Relaxed structures from a DFT study of Cp adsorbed on Si-terminated CoSi2(111) precovered with 16.1 Si per nm²

They can include metastable forms and reference structures, such as a clean host or a free molecule. Learned potentials proposed many of the starting structures, and made any amorphous part.

A slab (C5Co36H5Si90), relaxed in rev-vdW-DF2 with the first 54 atoms held:
136
Lattice="11.3475 0 0 -5.6737 9.8272 0 0 0 30" pbc="T T F"
Si 0 2.184 6
Si 3.783 2.184 6
Si 7.565 2.184 6
Si -1.891 5.46 6
Si 1.891 5.46 6
Si 5.674 5.46 6
Si -3.782 8.735 6
Si 0 8.735 6
Si 3.783 8.735 6
Co 1.891 1.092 6.772
Co 5.674 1.092 6.772
Co 9.456 1.092 6.772
Co 0 4.368 6.772
Co 3.783 4.368 6.772
Co 7.565 4.368 6.772
Co -1.891 7.643 6.772
Co 1.891 7.643 6.772
Co 5.674 7.643 6.772
Si 0 0 7.544
Si 3.783 0 7.544
Si 7.565 0 7.544
Si -1.891 3.276 7.544
Si 1.891 3.276 7.544
Si 5.674 3.276 7.544
Si -3.783 6.552 7.544
Si 0 6.552 7.544
Si 3.783 6.552 7.544
Si 1.891 1.092 9.088
Si 5.674 1.092 9.088
Si 9.456 1.092 9.088
Si 0 4.368 9.088
Si 3.783 4.368 9.088
Si 7.565 4.368 9.088
Si -1.891 7.643 9.088
Si 1.891 7.643 9.088
Si 5.674 7.643 9.088
Co 0 0 9.861
Co 3.783 0 9.861
Co 7.565 0 9.861
Co -1.891 3.276 9.861
Co 1.891 3.276 9.861
Co 5.674 3.276 9.861
Co -3.783 6.552 9.861
Co 0 6.552 9.861
Co 3.783 6.552 9.861
Si 0 2.184 10.633
Si 3.783 2.184 10.633
Si 7.565 2.184 10.633
Si -1.891 5.46 10.633
Si 1.891 5.46 10.633
Si 5.674 5.46 10.633
Si -3.782 8.735 10.633
Si 0 8.735 10.633
Si 3.783 8.735 10.633
Si -1.874 3.265 12.182
Si 1.913 3.265 12.181
Si 5.694 3.254 12.178
Si -3.751 6.55 12.178
Si 3.794 6.548 12.176
Si 0.022 6.563 12.185
Si -5.654 9.813 12.181
Si -1.861 9.805 12.187
Si 1.901 9.803 12.185
Co 0.019 2.174 12.945
Co 3.809 2.158 12.944
Co 7.576 2.156 12.946
Co -1.861 5.464 12.943
Co 1.901 5.464 12.942
Co 5.695 5.455 12.91
Co -3.754 8.723 12.955
Co 0.016 8.733 13.013
Co 3.791 8.722 12.955
Si 1.906 1.083 13.705
Si 9.474 1.083 13.705
Si 0.016 4.358 13.702
Si 3.79 4.356 13.653
Si 7.59 4.355 13.655
Si 5.689 7.644 13.692
Si 5.688 1.083 13.769
Si -1.872 7.64 13.761
Si 1.901 7.641 13.759
Si 3.777 2.144 15.231
Si 7.587 2.146 15.233
Si 0.009 2.175 15.238
Si -1.849 5.465 15.228
Si 1.866 5.463 15.225
Si 5.684 5.459 15.161
Si -3.762 8.754 15.245
Si 3.781 8.755 15.243
Si 0.007 8.747 15.332
Co 3.781 4.352 15.974
Co 7.581 4.353 15.977
Co 1.9 1.083 16.067
Co 9.463 1.083 16.066
Co 0.008 4.37 16.061
Co 5.682 7.636 16.057
Co 5.681 1.125 16.201
Co -1.901 7.633 16.169
Co 1.917 7.633 16.16
Si 5.68 3.318 16.565
Si 3.806 6.517 16.568
Si 7.555 6.518 16.577
Si -1.874 3.267 16.735
Si 1.888 3.267 16.735
Si 0.008 0.003 16.77
Si 0.008 6.541 16.843
Si 3.78 0.008 16.852
Si 7.581 0.007 16.85
Si 3.737 4.378 18.232
Si 7.632 4.382 18.234
Si 1.893 1.118 18.389
Si 9.473 1.118 18.387
Si 0.009 4.383 18.381
Si 5.689 7.683 18.358
Si -1.869 7.677 18.527
Si 1.901 7.67 18.52
Si 5.683 1.236 18.583
Si 3.856 6.497 19.318
Si 7.527 6.501 19.323
Si 0.011 0.039 19.429
Si -1.882 3.304 19.41
Si 1.903 3.304 19.409
Si 5.685 3.618 19.356
Si 3.773 0.073 19.486
Si 7.597 0.067 19.477
Si 0.016 6.537 19.494
C 5.686 4.843 20.931
C 4.455 5.804 21.071
C 6.915 5.808 21.073
H 3.581 5.306 21.519
H 7.788 5.311 21.524
H 5.687 4.198 21.829
C 5.009 6.946 21.861
C 6.356 6.948 21.862
H -4.365 7.727 22.301
H 4.38 7.722 22.3

A slab (C5Co36H5Si90), relaxed in rev-vdW-DF2 with the first 54 atoms held:
136
Lattice="11.3475 0 0 -5.6737 9.8272 0 0 0 30" pbc="T T F"
Si 0 2.184 6
Si 3.783 2.184 6
Si 7.565 2.184 6
Si -1.891 5.46 6
Si 1.891 5.46 6
Si 5.674 5.46 6
Si -3.782 8.735 6
Si 0 8.735 6
Si 3.783 8.735 6
Co 1.891 1.092 6.772
Co 5.674 1.092 6.772
Co 9.456 1.092 6.772
Co 0 4.368 6.772
Co 3.783 4.368 6.772
Co 7.565 4.368 6.772
Co -1.891 7.643 6.772
Co 1.891 7.643 6.772
Co 5.674 7.643 6.772
Si 0 0 7.544
Si 3.783 0 7.544
Si 7.565 0 7.544
Si -1.891 3.276 7.544
Si 1.891 3.276 7.544
Si 5.674 3.276 7.544
Si -3.783 6.552 7.544
Si 0 6.552 7.544
Si 3.783 6.552 7.544
Si 1.891 1.092 9.088
Si 5.674 1.092 9.088
Si 9.456 1.092 9.088
Si 0 4.368 9.088
Si 3.783 4.368 9.088
Si 7.565 4.368 9.088
Si -1.891 7.643 9.088
Si 1.891 7.643 9.088
Si 5.674 7.643 9.088
Co 0 0 9.861
Co 3.783 0 9.861
Co 7.565 0 9.861
Co -1.891 3.276 9.861
Co 1.891 3.276 9.861
Co 5.674 3.276 9.861
Co -3.783 6.552 9.861
Co 0 6.552 9.861
Co 3.783 6.552 9.861
Si 0 2.184 10.633
Si 3.783 2.184 10.633
Si 7.565 2.184 10.633
Si -1.891 5.46 10.633
Si 1.891 5.46 10.633
Si 5.674 5.46 10.633
Si -3.782 8.735 10.633
Si 0 8.735 10.633
Si 3.783 8.735 10.633
Si -1.85 3.275 12.184
Si 1.891 3.268 12.181
Si 5.697 3.272 12.179
Si -3.76 6.541 12.183
Si 0.014 6.517 12.182
Si 3.803 6.541 12.183
Si -5.651 9.816 12.183
Si -1.88 9.808 12.178
Si 1.919 9.814 12.181
Co 3.778 2.181 12.919
Co 7.611 2.188 12.928
Co 0.016 8.697 12.919
Co 0.018 2.167 12.979
Co 1.906 5.445 12.954
Co 5.696 5.448 12.954
Co -1.878 5.451 12.976
Co -3.76 8.726 12.963
Co 3.804 8.727 12.955
Si 5.691 1.082 13.59
Si 1.895 1.08 13.735
Si 9.482 1.08 13.735
Si 0.012 4.356 13.738
Si 3.791 4.368 13.707
Si 7.585 4.369 13.736
Si -1.883 7.626 13.736
Si 1.913 7.624 13.707
Si 5.692 7.635 13.711
Si 3.743 2.203 15.187
Si 7.63 2.212 15.201
Si 5.687 5.488 15.243
Si 0.006 8.673 15.187
Si 3.822 8.716 15.244
Si 0.008 2.167 15.287
Si 1.891 5.448 15.252
Si -1.893 5.459 15.287
Si -3.792 8.717 15.256
Co 5.687 1.09 15.86
Co 1.915 1.081 16.133
Co 9.453 1.075 16.141
Co 0.002 4.359 16.085
Co 3.786 4.365 16.076
Co 7.558 4.359 16.142
Co 1.898 7.633 16.078
Co 5.686 7.639 16.079
Co -1.879 7.654 16.138
Si 3.827 0.016 16.549
Si 5.667 3.252 16.514
Si 1.873 9.821 16.511
Si 1.898 3.274 16.82
Si 9.458 3.268 16.842
Si 0.01 6.543 16.823
Si -3.777 6.554 16.823
Si 3.797 6.551 16.785
Si -5.661 9.816 16.823
Si 5.739 1.121 18.054
Si 0.004 4.359 18.406
Si 3.77 4.383 18.4
Si 1.901 7.611 18.402
Si 5.704 7.652 18.404
Si 1.969 1.116 18.488
Si 9.462 1.093 18.498
Si 7.579 4.365 18.5
Si -1.821 7.679 18.492
Si 7.448 0.002 19.293
Si 4.025 0.126 19.345
Si 5.629 3.166 19.291
Si 3.819 6.565 19.446
Si -1.851 3.288 19.49
Si 1.888 3.317 19.47
Si 0.044 6.508 19.477
Si -3.752 6.587 19.464
Si -5.622 9.825 19.457
C 5.061 0.73 20.921
C 6.517 0.153 21.038
C 5.292 2.28 21.035
H 4.423 2.8 21.472
H 0.857 8.968 21.476
H 4.519 0.42 21.835
C 7.216 1.198 21.856
C 6.545 2.362 21.854
H 8.188 1.028 22.322
H 6.886 3.289 22.318

A slab (C5Co36H5Si90), relaxed in rev-vdW-DF2 with the first 54 atoms held:
136
Lattice="11.3475 0 0 -5.6737 9.8272 0 0 0 30" pbc="T T F"
Si 0 2.184 6
Si 3.783 2.184 6
Si 7.565 2.184 6
Si -1.891 5.46 6
Si 1.891 5.46 6
Si 5.674 5.46 6
Si -3.782 8.735 6
Si 0 8.735 6
Si 3.783 8.735 6
Co 1.891 1.092 6.772
Co 5.674 1.092 6.772
Co 9.456 1.092 6.772
Co 0 4.368 6.772
Co 3.783 4.368 6.772
Co 7.565 4.368 6.772
Co -1.891 7.643 6.772
Co 1.891 7.643 6.772
Co 5.674 7.643 6.772
Si 0 0 7.544
Si 3.783 0 7.544
Si 7.565 0 7.544
Si -1.891 3.276 7.544
Si 1.891 3.276 7.544
Si 5.674 3.276 7.544
Si -3.783 6.552 7.544
Si 0 6.552 7.544
Si 3.783 6.552 7.544
Si 1.891 1.092 9.088
Si 5.674 1.092 9.088
Si 9.456 1.092 9.088
Si 0 4.368 9.088
Si 3.783 4.368 9.088
Si 7.565 4.368 9.088
Si -1.891 7.643 9.088
Si 1.891 7.643 9.088
Si 5.674 7.643 9.088
Co 0 0 9.861
Co 3.783 0 9.861
Co 7.565 0 9.861
Co -1.891 3.276 9.861
Co 1.891 3.276 9.861
Co 5.674 3.276 9.861
Co -3.783 6.552 9.861
Co 0 6.552 9.861
Co 3.783 6.552 9.861
Si 0 2.184 10.633
Si 3.783 2.184 10.633
Si 7.565 2.184 10.633
Si -1.891 5.46 10.633
Si 1.891 5.46 10.633
Si 5.674 5.46 10.633
Si -3.782 8.735 10.633
Si 0 8.735 10.633
Si 3.783 8.735 10.633
Si -1.861 3.258 12.181
Si 1.922 3.258 12.184
Si 5.707 3.256 12.184
Si -3.749 6.533 12.183
Si 0.031 6.535 12.182
Si 3.814 6.534 12.186
Si -5.645 9.808 12.182
Si -1.858 9.807 12.187
Si 1.921 9.808 12.182
Co 0.026 2.167 12.946
Co 3.811 2.17 12.947
Co 7.592 2.168 12.947
Co -1.863 5.443 12.947
Co 1.919 5.447 12.947
Co 5.703 5.443 12.943
Co -3.758 8.719 12.947
Co 3.807 8.718 12.949
Co 0.03 8.718 12.957
Si 1.913 1.08 13.706
Si 5.696 1.079 13.712
Si 9.477 1.083 13.707
Si 0.017 4.353 13.705
Si 3.804 4.352 13.709
Si 7.592 4.352 13.706
Si -1.871 7.631 13.709
Si 1.908 7.633 13.724
Si 5.697 7.632 13.711
Si 0.021 2.169 15.247
Si 3.808 2.17 15.246
Si 7.587 2.169 15.249
Si -1.868 5.447 15.248
Si 1.889 5.433 15.235
Si 5.721 5.432 15.229
Si -3.763 8.724 15.247
Si 3.804 8.749 15.237
Si 0.025 8.719 15.259
Co 1.916 1.084 16.044
Co -1.879 7.632 16.048
Co 5.696 1.08 16.055
Co 9.474 1.08 16.058
Co 0.019 4.352 16.053
Co 3.805 4.359 16.064
Co 7.588 4.355 16.055
Co 1.92 7.626 16.096
Co 5.69 7.626 16.069
Si 3.805 6.536 16.553
Si -1.873 3.264 16.779
Si 1.907 3.264 16.776
Si 5.696 3.264 16.782
Si -3.764 6.537 16.784
Si 0.008 6.537 16.781
Si -5.652 9.822 16.772
Si -1.873 9.817 16.772
Si 1.909 9.82 16.794
Si 1.921 1.074 18.365
Si 5.689 1.075 18.38
Si 9.472 1.083 18.382
Si 0.017 4.347 18.377
Si 3.804 4.342 18.383
Si 7.593 4.35 18.377
Si -1.878 7.637 18.37
Si 1.919 7.628 18.434
Si 5.707 7.627 18.391
Si 7.579 0.005 19.424
Si 1.907 3.243 19.406
Si -1.869 3.261 19.426
Si 5.704 3.251 19.414
Si -3.743 6.532 19.422
Si -0.004 6.536 19.391
Si 3.824 6.521 19.382
Si -5.645 9.826 19.386
Si -1.873 9.812 19.425
C 3.912 6.369 21.328
H 4.561 5.496 21.51
H 1.864 5.408 21.634
H 5.4 8.048 21.741
C 2.499 6.279 21.783
C 4.38 7.683 21.838
C 2.164 7.457 22.387
C 3.324 8.323 22.423
H 1.182 7.712 22.785
H 3.345 9.322 22.856
